Relaxed crystal structures

Cs2RbAu3P2 (R-3m), relaxed in r2SCAN+rVV10:
{"group": "R-3m", "cell": {"a": 6.482, "c": 20.308}, "sites": [["Cs", "6c", 0, 0, 0.4102], ["Rb", "3a", 0, 0, 0], ["Au", "9d", 0.5, 0, 0.5], ["P", "6c", 0, 0, 0.2397]]}

Rb2P3 (Fmmm), relaxed in r2SCAN+rVV10:
{"group": "Fmmm", "cell": {"a": 9.606, "b": 14.541, "c": 8.926}, "sites": [["Rb", "8g", 0.2797, 0, 0], ["Rb", "8f", 0.25, 0.25, 0.25], ["P", "8h", 0, 0.1492, 0], ["P", "16m", 0, 0.0741, 0.2083]]}

Au2P3 (C2/m), relaxed in r2SCAN+rVV10:
{"group": "C2/m", "cell": {"a": 5.869, "b": 14.427, "c": 4.705, "beta": 108.14}, "sites": [["Au", "4f", 0.25, 0.25, 0.5], ["Au", "4g", 0.5, 0.1097, 0], ["P", "8j", 0.1722, 0.1217, 0.1801], ["P", "4i", 0.1839, 0, 0.472]]}

Rb2AuP (Cmcm), relaxed in r2SCAN+rVV10:
{"group": "Cmcm", "cell": {"a": 10.177, "b": 7.561, "c": 6.29}, "sites": [["Rb", "8g", 0.1707, 0.646, 0.25], ["Au", "4a", 0, 0, 0], ["P", "4c", 0, 0.2401, 0.25]]}

RbAuP (Cmce), relaxed in r2SCAN+rVV10:
{"group": "Cmce", "cell": {"a": 6.634, "b": 12.236, "c": 8.161}, "sites": [["Rb", "8f", 0, 0.647, 0.8789], ["Au", "8e", 0.25, 0.0916, 0.25], ["P", "8f", 0, 0.0879, 0.0415]]}

RbAuP (C2/m), relaxed in r2SCAN+rVV10:
{"group": "C2/m", "cell": {"a": 9.969, "b": 6.318, "c": 6.132, "beta": 123.96}, "sites": [["Rb", "4i", 0.6367, 0, 0.3822], ["Au", "4e", 0.25, 0.25, 0], ["P", "4i", 0.9628, 0, 0.1447]]}

CsAuP (C2/m), relaxed in r2SCAN+rVV10:
{"group": "C2/m", "cell": {"a": 9.87, "b": 6.621, "c": 6.327, "beta": 121.98}, "sites": [["Cs", "4i", 0.6409, 0, 0.3809], ["Au", "4e", 0.25, 0.25, 0], ["P", "4i", 0.9524, 0, 0.1282]]}

CsAuP (Cmce), relaxed in r2SCAN+rVV10:
{"group": "Cmce", "cell": {"a": 6.786, "b": 12.758, "c": 8.338}, "sites": [["Cs", "8f", 0, 0.6501, 0.8789], ["Au", "8e", 0.25, 0.0832, 0.25], ["P", "8f", 0, 0.0822, 0.0493]]}

RbAuP (Cmce), relaxed in r2SCAN:
{"group": "Cmce", "cell": {"a": 6.824, "b": 12.432, "c": 8.126}, "sites": [["Rb", "8f", 0, 0.6489, 0.8793], ["Au", "8e", 0.25, 0.088, 0.25], ["P", "8f", 0, 0.0858, 0.0463]]}

RbAuP (P41212), relaxed in r2SCAN+rVV10:
{"group": "P4_12_12", "cell": {"a": 6.651, "c": 15.099}, "sites": [["Rb", "8b", 0.6173, 0.0253, 0.2261], ["Au", "8b", 0.277, 0.2838, 0.113], ["P", "8b", 0.0213, 0.0453, 0.0755]]}

RbAuP (P4/nmm), relaxed in r2SCAN+rVV10:
{"group": "P4/nmm", "origin": 1, "cell": {"a": 10.906, "c": 6.467}, "sites": [["Rb", "8i", 0, 0.2235, 0.6642], ["Au", "8i", 0, 0.2756, 0.1529], ["P", "8j", 0.2166, 0.7166, 0.1577]]}
